Relaxed structures: amorphous SiO2/HfO2 with an oxide layer of 50% B and 50% Ge

Each slab has the added oxide between SiO2 below and HfO2 above. Learned potentials melted, quenched and relaxed it. DFT then relaxed only its middle, for up to 12 steps.

A slab (B4Ge4Hf24O110Si24), relaxed in r2SCAN:
166
Lattice="10.5 0 0 0 10.5 0 0 0 29" pbc="T T F"
O 9.397 2.346 5.274
O 0.727 4.237 5.308
O 8.346 4.826 5.281
O 1.41 1.772 5.744
Si 9.644 3.925 5.676
O 10.32 10.194 5.765
O 6.551 6.678 5.888
O 3.377 3.662 5.952
Si 10.37 1.303 6.06
Si 1.814 3.294 6.154
O 2.364 9.515 6.269
Si 7.235 5.285 6.398
O 6.019 4.172 6.543
O 4.699 8.564 6.493
Si 0.819 9.331 6.72
O 4.219 6.012 6.813
Si 4.443 4.417 6.936
Si 5.361 7.169 6.88
O 0.429 7.787 7.048
O 9.6 4.135 7.263
Si 3.451 9.07 7.397
O 9.992 1.498 7.642
O 1.483 3.366 7.752
O 7.773 5.666 7.907
O 2.749 7.837 8.235
O 0.869 9.965 8.22
Si 0.24 4.218 8.382
Si 1.226 7.245 8.397
O 5.928 7.349 8.408
O 4.053 10.207 8.4
O 4.112 3.984 8.46
O 0.948 5.666 8.493
Si 10.428 0.563 8.895
Si 7.3 6.759 8.998
O 6.71 9.924 9.032
O 8.372 7.963 9.182
O 5.364 1.602 9.415
Si 5.262 10.495 9.412
O 9.13 10.475 9.555
O 7.432 3.243 9.807
O 10.069 3.742 9.783
O 0.7 7.792 9.821
Si 7.999 9.404 9.835
Si 3.682 4.133 10.007
O 0.793 1.246 10.084
Si 6.076 2.6 10.444
O 2.399 3.243 10.418
O 3.286 5.637 10.469
O 7.023 6.186 10.476
Si 8.78 3.42 10.707
O 4.963 9.809 10.833
O 5.009 3.737 10.857
Si 1.835 1.909 11.132
Si 1.196 8.155 11.302
O 2.542 9.016 11.309
O 3.131 1.015 11.435
O 7.903 9.316 11.465
O 8.832 2.111 11.682
O 6.473 1.787 11.79
O 8.548 4.585 11.802
Si 3.682 10.043 11.774
Si 7.771 5.981 11.899
Si 3.001 6.041 12.015
O 0.018 9.017 11.981
O 1.579 6.798 12.12
O 8.91 7.053 12.22
B 7.654 2.005 12.439
Si 9.018 8.64 12.446
O 4.234 6.964 12.542
O 1.152 2.192 12.595
O 2.992 4.721 12.97
O 6.692 6.06 13.09
O 4.204 9.988 13.286
Si 5.299 6.562 13.704
O 7.623 2.281 13.759
O 8.838 9.051 13.992
O 1.439 10.206 13.992
Ge 0.845 1.353 14.094
B 3.757 4.441 14.072
O 9.651 1.408 14.406
B 8.83 2.511 14.385
O 4.696 5.315 14.554
O 3.581 3.274 14.747
O 5.437 7.842 14.676
Ge 4.225 9.103 14.759
O 9.132 3.72 14.901
B 1.531 9.307 15.012
O 2.595 8.468 15.112
O 9.812 6.721 15.311
Ge 9.422 8.388 15.51
O 1.516 1.786 15.661
O 1.383 4.578 15.975
O 0.517 9.233 15.996
Ge 2.439 3.207 16.059
O 4.566 10.104 16.092
Hf 10.011 4.917 16.181
O 8.334 8.897 16.723
O 3.244 3.245 17.603
O 9.324 3.423 17.667
O 9.252 5.969 17.83
O 2.6 0.807 17.937
O 2.977 5.985 17.924
O 6.251 0.794 17.968
O 6.136 3.463 18.014
Hf 4.412 10.207 18.043
O 9.676 0.459 18.104
O 6.209 5.961 18.055
Hf 1.042 10.054 18.22
Hf 7.768 9.953 18.31
Hf 7.8 4.525 18.419
Hf 4.497 4.773 18.382
O 2.967 8.892 18.631
O 5.832 8.865 18.606
O 0.589 8.226 18.867
Hf 9.701 2.099 19.403
Hf 2.489 7.094 19.405
Hf 6.143 2.076 19.542
Hf 2.656 2.175 19.496
O 0.92 3.068 19.477
Hf 9.692 6.976 19.51
O 8.147 8.353 19.514
Hf 6.337 7.243 19.566
O 4.434 0.77 19.911
O 7.954 3.174 19.86
O 4.346 3.387 19.859
O 0.976 0.552 19.97
O 7.861 0.677 19.993
O 7.906 5.85 20.041
O 0.89 5.975 20.048
O 4.448 6.221 19.987
O 2.67 1.867 21.641
O 6.17 1.869 21.642
O 9.664 1.871 21.643
O 2.669 7.119 21.653
O 6.171 7.121 21.654
O 9.662 7.123 21.655
O 2.672 4.594 21.845
O 6.173 4.594 21.846
O 9.672 4.596 21.849
O 2.671 9.84 21.839
O 6.172 9.841 21.842
O 9.671 9.843 21.842
Hf 0.921 0.456 22.124
Hf 4.423 0.456 22.124
Hf 7.921 0.459 22.127
Hf 0.922 5.709 22.138
Hf 4.424 5.707 22.138
Hf 7.921 5.712 22.142
Hf 2.672 3.118 23.227
Hf 6.173 3.118 23.23
Hf 9.672 3.12 23.23
Hf 2.672 8.374 23.233
Hf 6.172 8.373 23.236
Hf 9.671 8.375 23.237
O 0.921 1.826 23.595
O 4.421 1.825 23.596
O 7.92 1.826 23.602
O 0.919 7.079 23.608
O 4.421 7.079 23.61
O 7.919 7.08 23.616
O 0.925 4.266 23.661
O 4.422 4.265 23.66
O 7.923 4.267 23.662
O 0.923 9.521 23.655
O 4.42 9.521 23.656
O 7.922 9.523 23.658

A slab (B4Ge4Hf24O110Si24), relaxed in r2SCAN:
166
Lattice="10.5 0 0 0 10.5 0 0 0 29" pbc="T T F"
O 9.19 0.723 5.214
O 6.332 1.3 5.193
O 3.861 0.31 5.357
O 1.359 10.039 5.44
O 3.289 8.157 5.62
O 3.444 5.372 5.773
Si 7.74 1.018 5.968
Si 4.929 1.329 6.047
Si 2.856 9.693 6.003
Si 10.483 0.13 6.085
O 4.402 2.863 6.127
Si 3.821 6.833 6.399
O 5.456 6.79 6.417
Si 3.469 4.04 6.722
O 7.414 4.981 6.686
O 7.447 10.14 6.749
O 1.947 3.514 6.772
O 8.003 7.577 6.782
O 9.841 3.925 6.92
O 0.426 1.409 6.955
O 7.867 2.301 6.954
O 9.927 9.384 6.958
Si 6.879 6.454 7.111
Si 0.567 2.962 7.346
Si 8.284 3.799 7.382
Si 8.409 9.022 7.387
O 5.157 0.792 7.581
O 3.045 9.826 7.633
O 3.082 6.84 7.878
O 3.98 4.497 8.227
O 5.314 8.679 8.401
Si 4.472 10.071 8.406
O 6.716 6.516 8.73
O 0.556 2.949 8.965
O 8.104 3.951 8.974
O 8.279 9.181 8.979
Si 3.513 5.825 9.095
Si 5.817 7.58 9.552
O 8.999 6.649 9.736
O 4.014 10.471 9.911
O 4.564 6.677 10.02
Si 8.579 5.094 10.074
O 2.441 5.35 10.201
Si 8.471 8.132 10.202
Si 0.173 3.06 10.509
O 9.93 4.472 10.682
O 6.879 8.066 10.702
O 9.849 1.837 11.157
O 9.601 8.753 11.163
O 1.706 9.699 11.191
O 7.534 5.152 11.302
Si 3.251 10.228 11.328
O 1.486 3.211 11.412
Si 2.338 4.563 11.626
O 4.12 9.014 12.025
Si 0.388 9.227 12.044
O 3.285 1.107 12.18
O 3.722 3.906 12.15
O 7.929 1.116 12.707
Si 9.518 1.322 12.669
O 1.655 5.539 12.715
Si 8.034 5.47 12.81
O 9.525 6.079 12.838
O 5.48 2.267 12.897
Si 3.863 2.461 12.91
O 10.374 10.474 12.932
O 0.801 8.002 13.018
O 7.032 6.624 13.339
Si 0.5 6.454 13.374
Ge 4.838 8.914 13.599
O 7.873 4.137 13.681
O 6.279 9.889 13.728
Ge 6.514 1.159 13.759
O 9.954 2.351 13.884
O 3.052 2.657 14.319
B 6.237 6.626 14.423
O 5.094 7.375 14.391
O 3.592 9.572 14.648
Ge 8.72 3.156 14.827
O 0.418 6.205 14.98
O 5.139 1.3 15.182
O 7.464 1.912 15.219
O 6.611 5.876 15.525
B 2.681 2.37 15.621
Si 4.05 0.18 15.706
O 2.542 6.677 15.81
O 2.744 1.043 16.096
B 1.247 6.16 16.059
O 9.108 3.949 16.28
O 2.296 3.309 16.503
B 6.423 6.182 16.848
O 5.082 10.071 16.816
Hf 6.198 1.552 16.985
Ge 3.68 6.718 17.108
O 5.396 7.085 17.135
O 0.88 5.688 17.282
O 7.2 5.692 17.842
O 4.721 2.094 18.074
O 3.637 5.304 18.146
O 7.17 0.268 18.226
O 7.349 2.809 18.164
Hf 8.765 4.166 18.238
Hf 1.895 4.157 18.26
O 0.074 0.266 18.395
O 3.313 7.915 18.361
O 0.059 3.238 18.514
O 0.071 8.252 18.504
O 7.219 8.304 18.613
Hf 5.425 9.443 18.78
O 3.551 10.369 18.809
Hf 8.901 9.511 18.907
Hf 1.739 9.584 18.987
O 8.993 5.726 19.625
Hf 3.838 1.591 19.904
Hf 0.071 1.683 19.888
O 2.228 2.952 19.931
O 1.774 5.651 19.904
Hf 7.105 6.732 19.884
Hf 7.103 1.745 19.988
Hf 3.717 6.567 20.026
Hf 0.169 6.871 19.963
O 5.462 5.671 20.108
O 5.587 0.311 20.218
O 8.848 0.475 20.24
O 1.714 0.512 20.343
O 5.238 8.126 20.338
O 8.8 3.021 20.352
O 5.43 2.845 20.488
O 1.843 8.213 20.463
O 8.934 8.2 20.471
O 0.145 1.808 22.058
O 3.641 1.809 22.059
O 7.144 1.808 22.059
O 0.145 7.059 22.062
O 3.642 7.058 22.063
O 7.141 7.06 22.063
O 0.142 4.33 22.251
O 3.643 4.331 22.255
O 7.143 4.331 22.253
O 0.143 9.58 22.253
O 3.646 9.583 22.252
O 7.142 9.58 22.256
Hf 1.892 3.212 22.543
Hf 5.393 3.213 22.544
Hf 8.893 3.212 22.543
Hf 1.894 8.463 22.546
Hf 5.392 8.461 22.549
Hf 8.893 8.462 22.547
Hf 0.144 0.547 23.639
Hf 3.644 0.547 23.641
Hf 7.144 0.546 23.642
Hf 0.143 5.796 23.641
Hf 3.642 5.796 23.644
Hf 7.143 5.796 23.642
O 1.892 1.836 24.016
O 5.394 1.831 24.011
O 8.893 1.832 24.012
O 1.893 7.087 24.019
O 5.39 7.082 24.018
O 8.893 7.083 24.016
O 1.89 4.645 24.07
O 5.394 4.641 24.073
O 8.893 4.643 24.07
O 1.894 9.897 24.069
O 5.392 9.89 24.078
O 8.894 9.893 24.074

A slab (B4Ge4Hf24O110Si24), relaxed in r2SCAN:
166
Lattice="10.5 0 0 0 10.5 0 0 0 29" pbc="T T F"
O 3.067 4.83 5.301
O 5.625 4.54 5.421
O 4.667 7.1 5.369
O 2.52 8.545 5.496
O 5.421 1.825 5.681
O 1.335 2.779 5.71
Si 4.436 5.567 5.815
O 0.04 7.7 5.831
O 4.965 9.688 5.814
O 0.708 10.421 5.753
O 9.241 5.176 5.941
Si 4.02 8.399 6.105
O 3.071 0.876 6.202
O 7.597 3.036 6.18
Si 1.106 8.886 6.213
Si 1.522 1.25 6.316
Si 5.995 3.208 6.286
Si 2.011 4.146 6.343
Si 4.64 0.647 6.447
Si 10.241 6.297 6.609
O 1.077 5.396 6.797
Si 8.636 4.002 6.911
O 4.352 5.691 7.436
O 9.753 3.099 7.652
O 2.792 3.655 7.696
O 3.855 8.33 7.735
O 5.402 3.393 7.81
O 1.316 8.785 7.84
O 1.115 1.322 7.861
O 5.012 0.699 8.031
O 9.558 6.74 8.028
O 7.817 4.798 8.067
Si 4.153 4.334 8.295
Si 10.461 2.067 8.669
O 9.41 0.798 8.849
Si 2.661 8.774 8.757
Si 8.626 5.834 8.996
Si 5.878 1.083 9.341
O 6.99 10.414 9.384
O 6.695 2.479 9.692
O 2.701 7.423 9.715
O 2.853 10.042 9.706
O 3.745 4.726 9.78
O 7.341 6.564 9.772
Si 8.447 0.216 10.005
O 9.823 5.415 10.041
O 0.492 2.376 10.176
O 4.816 1.083 10.535
Si 3.244 6.117 10.507
B 7.631 2.599 10.697
O 8.848 9.389 10.825
Si 3.52 0.273 11.003
O 8.365 1.502 11.024
O 4.741 6.457 11.148
Si 6.361 6.842 11.074
O 7.85 3.803 11.3
O 1.833 5.656 11.294
Si 0.214 6.022 11.297
O 0.161 7.642 11.392
O 6.283 8.422 11.391
Si 0.901 1.463 11.495
O 0.529 10.37 11.502
O 2.516 1.394 11.582
Si 10.075 9.085 11.848
O 4.046 9.699 12.106
O 7.179 6.109 12.281
Si 8.225 4.87 12.465
O 9.799 5.364 12.508
Si 5.568 9.297 12.545
O 6.468 0.141 12.734
O 0.255 2.144 12.808
O 9.745 9.037 13.432
O 8.594 1.531 13.534
B 9.952 1.526 13.745
O 7.903 4.31 13.925
Si 7.237 0.791 13.984
O 5.612 8.541 13.967
O 6.29 1.976 14.584
O 10.453 0.89 14.82
O 7.61 10.136 15.105
Ge 7.212 3.357 15.167
O 3.296 4.263 15.255
Hf 9.9 9.594 15.368
O 1.318 6.32 15.491
Hf 6.698 8.333 15.601
B 2.355 3.321 15.672
O 0.995 3.561 15.67
Ge 0.212 5.081 15.995
O 5.111 6.82 16.035
O 1.119 8.939 16.034
O 2.69 2.066 16.102
O 8.472 2.654 16.106
O 6.09 4.305 16.107
Ge 4.57 5.118 16.078
O 8.613 8.013 16.216
O 9.037 5.41 16.254
B 3.539 1.643 17.071
Hf 1.643 7.463 17.109
O 6.152 8.81 17.425
O 9.747 0.004 17.468
O 3.533 0.404 17.605
O 4.438 2.577 17.582
O 3.837 5.455 17.693
Hf 8.7 1.731 17.789
O 0.454 5.587 17.784
Hf 8.967 6.794 17.874
O 6.786 0.79 17.971
O 6.97 6.255 18.065
Hf 5.079 7.224 18.235
O 3.229 8.176 18.155
O 0.199 7.968 18.402
O 7.22 3.096 18.541
Ge 5.706 2.07 18.725
O 9.862 2.916 18.749
O 8.425 8.458 19.186
O 1.971 3.224 19.309
Hf 6.902 9.718 19.305
Hf 10.219 9.735 19.284
Hf 3.498 9.884 19.284
Hf 0.351 4.396 19.468
Hf 3.459 4.417 19.471
Hf 6.913 4.797 19.471
O 8.853 5.562 19.736
O 5.213 8.639 19.72
O 1.625 10.434 19.734
O 8.665 0.515 19.853
O 5.151 0.714 19.851
O 5.224 3.407 19.856
O 5.186 5.926 19.89
O 1.924 5.766 19.952
O 3.485 4.627 21.535
O 6.985 4.628 21.534
O 10.488 4.629 21.534
O 3.485 9.877 21.533
O 6.987 9.878 21.531
O 10.487 9.879 21.532
O 3.487 1.905 21.728
O 6.986 1.904 21.726
O 10.488 1.906 21.727
O 3.487 7.154 21.73
O 6.988 7.154 21.726
O 10.488 7.155 21.727
Hf 1.736 0.792 22.017
Hf 5.236 0.792 22.016
Hf 8.737 0.792 22.015
Hf 1.736 6.041 22.019
Hf 5.237 6.041 22.018
Hf 8.738 6.041 22.018
Hf 3.487 3.376 23.118
Hf 6.987 3.377 23.117
Hf 10.488 3.377 23.116
Hf 3.488 8.627 23.118
Hf 6.988 8.627 23.114
Hf 10.487 8.628 23.117
O 1.738 2.23 23.541
O 5.237 2.231 23.541
O 8.736 2.23 23.54
O 1.734 4.672 23.494
O 5.237 4.673 23.493
O 8.737 4.67 23.49
O 1.737 7.481 23.543
O 5.239 7.482 23.541
O 8.737 7.48 23.542
O 1.735 9.922 23.491
O 5.238 9.922 23.49
O 8.735 9.921 23.488

A slab (B4Ge4Hf24O110Si24), relaxed in r2SCAN:
166
Lattice="10.5 0 0 0 10.5 0 0 0 29" pbc="T T F"
O 4.816 9.271 5.255
O 5.303 1.534 5.381
O 2.946 6.941 5.478
O 7.318 10.379 5.466
O 1.127 8.597 5.569
O 5.71 4.229 5.682
Si 5.718 0.02 5.829
O 1.994 0.681 5.898
O 0.053 6.23 6.045
O 5.503 6.865 5.963
Si 4.252 7.87 5.971
O 3.381 3.003 6.229
O 7.854 5.862 6.181
Si 1.434 7.113 6.164
O 9.991 10.393 6.172
O 0.699 2.908 6.338
Si 5.011 2.874 6.263
Si 1.025 9.971 6.397
Si 8.499 0.38 6.478
O 8.59 2.023 6.456
Si 6.28 5.552 6.469
Si 2.096 2.129 6.654
Si 9.253 5.872 7.013
Si 9.8 2.844 7.185
O 3.852 8.416 7.437
O 5.594 0.103 7.452
O 9.397 4.352 7.552
O 5.571 2.79 7.808
O 1.685 7.072 7.783
O 1.512 9.627 7.927
O 8.112 10.235 7.921
O 6.005 5.307 8.07
O 2.183 1.842 8.259
O 9.069 6.907 8.276
Si 2.499 8.381 8.319
O 10.091 1.973 8.522
Si 6.66 10.375 8.633
Si 5.738 3.947 8.946
Si 0.981 1.682 9.334
O 6.391 9.03 9.534
O 6.462 1.056 9.709
O 7.064 3.57 9.815
Si 9.478 7.092 9.85
O 2.55 8.573 9.921
O 4.508 4.135 9.985
O 0.902 0.284 10.112
O 10.434 8.372 10.132
O 10.253 5.779 10.446
O 1.308 2.768 10.46
O 8.099 7.378 10.634
Si 1.201 9.264 10.579
Si 6.868 2.235 10.723
Si 6.944 8.455 10.957
O 8.186 1.755 11.501
Si 4.597 3.846 11.602
O 5.647 2.603 11.752
O 7.512 9.692 11.842
O 5.837 7.688 11.86
Si 1.628 2.921 12.025
Si 0.158 5.533 12.008
O 3.15 3.456 12.198
O 1.425 9.43 12.176
O 5.142 5.164 12.369
O 1.419 6.461 12.407
Si 8.197 0.485 12.519
O 0.552 4.036 12.479
O 9.34 5.975 12.799
O 9.715 0.139 12.866
O 1.461 1.544 12.864
Si 5.061 6.707 12.873
O 3.53 7.16 12.987
Si 0.792 0.088 13.123
B 2.354 6.592 13.394
O 7.386 0.976 13.817
B 9.175 6.422 14.059
O 5.689 6.778 14.386
O 9.754 7.568 14.511
O 2.167 6.202 14.694
O 0.988 10.116 14.673
O 8.373 5.628 14.834
O 3.992 0.501 15.348
Ge 7.687 1.039 15.527
B 5.417 6.834 15.711
O 8.945 10.422 15.879
B 4.984 1.151 16.015
Hf 9.998 8.828 15.981
Hf 2.272 0.135 16.17
O 6.178 0.485 16.202
O 1.779 2.104 16.25
O 8.13 2.575 16.184
O 4.366 7.507 16.315
Ge 7.988 6.114 16.437
O 4.778 2.357 16.621
O 6.235 6.2 16.633
Hf 2.378 6.448 16.65
O 1.511 8.501 16.599
O 8.34 7.785 16.786
O 8.758 5.136 17.617
O 0.751 6.05 17.64
O 3.361 4.956 17.845
O 1.013 0.358 17.89
Ge 1.158 2.141 17.878
O 3.452 9.97 17.936
Hf 8.331 3.134 18.053
Hf 4.813 8.4 18.241
O 9.868 8.88 18.163
O 6.693 9.211 18.242
Hf 4.536 3.272 18.326
O 10.382 3.196 18.376
O 6.445 3.993 18.355
O 2.967 7.447 18.518
Ge 8.261 8.437 18.726
Hf 1.247 8.618 18.755
O 2.635 2.29 18.905
O 7.892 1.489 18.959
Hf 10.271 5.471 19.422
O 5.273 6.883 19.412
O 5.043 1.62 19.491
O 8.245 6.849 19.465
Hf 6.65 0.286 19.745
Hf 3.281 0.509 19.732
Hf 6.682 5.472 19.747
Hf 3.01 5.788 19.765
O 0.961 7.054 19.974
O 8.477 4.359 20.105
O 1.473 4.543 20.128
O 4.819 9.586 20.101
O 4.708 4.466 20.168
O 8.213 9.489 20.191
O 1.719 9.778 20.224
O 3.161 0.343 21.823
O 6.657 0.339 21.824
O 10.162 0.338 21.829
O 3.163 5.592 21.831
O 6.659 5.589 21.833
O 10.158 5.588 21.833
O 3.156 3.066 22.025
O 6.657 3.065 22.024
O 10.162 3.062 22.024
O 3.157 8.317 22.028
O 6.66 8.311 22.023
O 10.158 8.313 22.02
Hf 1.409 4.177 22.317
Hf 4.908 4.179 22.318
Hf 8.411 4.178 22.315
Hf 1.408 9.429 22.31
Hf 4.91 9.426 22.311
Hf 8.408 9.428 22.31
Hf 3.158 1.589 23.41
Hf 6.657 1.591 23.408
Hf 10.159 1.592 23.411
Hf 3.158 6.842 23.415
Hf 6.66 6.84 23.415
Hf 10.159 6.845 23.412
O 1.416 0.296 23.783
O 4.91 0.296 23.782
O 8.402 0.299 23.78
O 1.407 2.736 23.843
O 4.905 2.736 23.839
O 8.41 2.739 23.835
O 1.415 5.549 23.787
O 4.909 5.546 23.792
O 8.411 5.548 23.788
O 1.404 7.989 23.837
O 4.91 7.986 23.836
O 8.41 7.99 23.836

A slab (B4Ge4Hf24O110Si24), relaxed in r2SCAN:
166
Lattice="10.5 0 0 0 10.5 0 0 0 29" pbc="T T F"
O 3.835 1.949 5.327
O 5.42 7.312 5.326
O 4.566 9.791 5.409
O 7.179 9.641 5.487
O 4.214 4.76 5.574
O 2.009 0.063 5.761
O 0.617 8.298 5.818
O 9.753 10.49 5.819
O 2.869 7.014 5.865
Si 5.799 8.831 5.892
Si 3.579 0.453 5.97
O 0.619 5.64 5.953
Si 4.319 6.324 6.069
O 7.817 1.751 6.176
Si 3.627 3.347 6.173
Si 8.202 0.136 6.299
Si 0.658 9.84 6.315
O 2.006 3.444 6.351
Si 1.352 7.005 6.413
O 9.778 3.491 6.461
Si 0.667 4.243 6.783
Si 8.435 2.931 7.161
O 3.978 0.544 7.548
O 5.976 8.555 7.485
O 4.425 3.103 7.569
O 7.401 4.099 7.684
O 4.625 6.351 7.672
O 0.725 9.852 7.924
O 8.092 10.269 7.894
O 1.272 7.04 8.047
Si 4.677 1.736 8.407
O 0.771 4.534 8.382
O 8.822 2.155 8.528
Si 5.634 7.336 8.498
O 6.238 1.427 8.731
Si 7.788 0.97 8.942
O 6.863 6.361 8.948
Si 1.319 5.865 9.138
Si 7.295 4.807 9.22
Si 1.056 10.001 9.447
O 2.391 9.122 9.525
O 1.247 1.086 9.737
O 4.855 8.047 9.726
O 4.041 1.869 9.887
O 2.753 5.69 9.861
O 8.709 4.631 10.004
O 0.267 6.079 10.332
O 8.126 0.503 10.444
O 6.285 4.239 10.398
O 10.348 9.503 10.416
Si 3.601 8.731 10.493
O 0.517 3.408 10.803
Si 10.049 4.725 10.885
Si 1.009 1.902 11.125
O 4.022 10.074 11.213
Si 3.88 1.166 11.34
Si 9.361 10.427 11.338
Si 3.147 6.139 11.384
O 4.732 5.972 11.532
O 2.949 7.725 11.578
O 10.288 1.152 11.911
O 2.442 1.735 11.897
Si 5.796 4.825 11.86
O 5.08 1.356 12.401
O 2.236 5.358 12.449
O 10.002 5.004 12.488
O 8.758 9.587 12.562
O 7.05 5.442 12.738
O 4.915 3.881 12.819
Si 0.93 5.025 13.31
Ge 5.1 2.426 13.746
O 1.159 3.467 13.818
Hf 8.931 8.925 14.383
O 6.692 2.425 14.453
Ge 7.015 5.792 14.468
O 0.685 6.07 14.516
O 8.369 6.979 14.783
O 3.92 1.873 14.894
B 0.57 3.039 14.947
O 0.209 9.24 14.953
O 5.437 5.708 15.066
O 3.099 9.575 15.151
O 0.505 1.712 15.394
O 7.987 4.647 15.494
O 5.929 8.855 15.604
O 7.962 9.912 15.698
O 10.412 3.868 15.787
Hf 9.858 5.745 15.898
B 3.315 2.485 15.979
Ge 7.254 3.062 15.977
O 3.258 3.82 16.108
Ge 4.263 8.686 16.054
Hf 1.493 10.268 16.056
O 8.558 2.033 16.391
O 3.54 7.124 16.45
B 6.82 9.619 16.407
Si 10.072 1.828 16.839
O 2.698 1.616 16.901
Hf 4.51 5.252 16.922
O 5.992 3.289 17.113
O 10.302 0.323 17.37
O 0.066 6.384 17.567
O 6.131 6.061 17.714
O 1.501 9.195 17.714
O 4.141 9.315 17.716
O 6.626 10.008 17.67
O 0.353 2.704 17.956
Hf 2.879 7.826 18.504
O 4.132 3.653 18.665
O 3.694 6.026 18.691
Hf 2.62 2.378 18.883
O 8.009 2.617 18.899
Hf 5.822 2.84 19.265
O 9.379 8.408 19.341
Hf 5.424 9.802 19.34
Hf 0.194 9.888 19.302
O 4.388 1.207 19.357
B 8.102 1.384 19.455
Hf 10.185 6.669 19.53
Hf 5.565 6.463 19.552
Hf 10.055 3.175 19.735
O 9.272 4.922 19.698
O 9.336 0.943 19.787
O 1.558 0.942 19.915
O 6.89 0.898 19.935
O 1.491 3.955 19.858
O 1.374 7.918 19.918
O 6.665 8.099 19.94
O 4.179 8.225 19.898
O 6.412 4.592 20.032
O 0.265 2.758 21.617
O 5.51 2.774 21.615
O 0.268 6.261 21.618
O 5.513 6.264 21.616
O 0.262 9.767 21.611
O 5.512 9.761 21.608
O 2.789 2.768 21.815
O 8.038 2.768 21.81
O 2.792 6.265 21.811
O 8.044 6.262 21.805
O 2.789 9.767 21.803
O 8.036 9.763 21.815
Hf 1.673 1.016 22.097
Hf 6.926 1.016 22.097
Hf 1.676 4.516 22.103
Hf 6.922 4.516 22.1
Hf 1.676 8.016 22.095
Hf 6.925 8.011 22.097
Hf 4.26 2.767 23.201
Hf 9.51 2.763 23.199
Hf 4.261 6.266 23.201
Hf 9.509 6.262 23.198
Hf 4.26 9.765 23.192
Hf 9.512 9.763 23.196
O 0.303 1.011 23.571
O 3.112 1.014 23.622
O 5.552 1.017 23.564
O 8.363 1.016 23.624
O 0.303 4.511 23.573
O 3.112 4.519 23.632
O 5.554 4.519 23.575
O 8.362 4.516 23.627
O 0.303 8.018 23.565
O 3.113 8.02 23.622
O 5.553 8.016 23.568
O 8.363 8.009 23.624
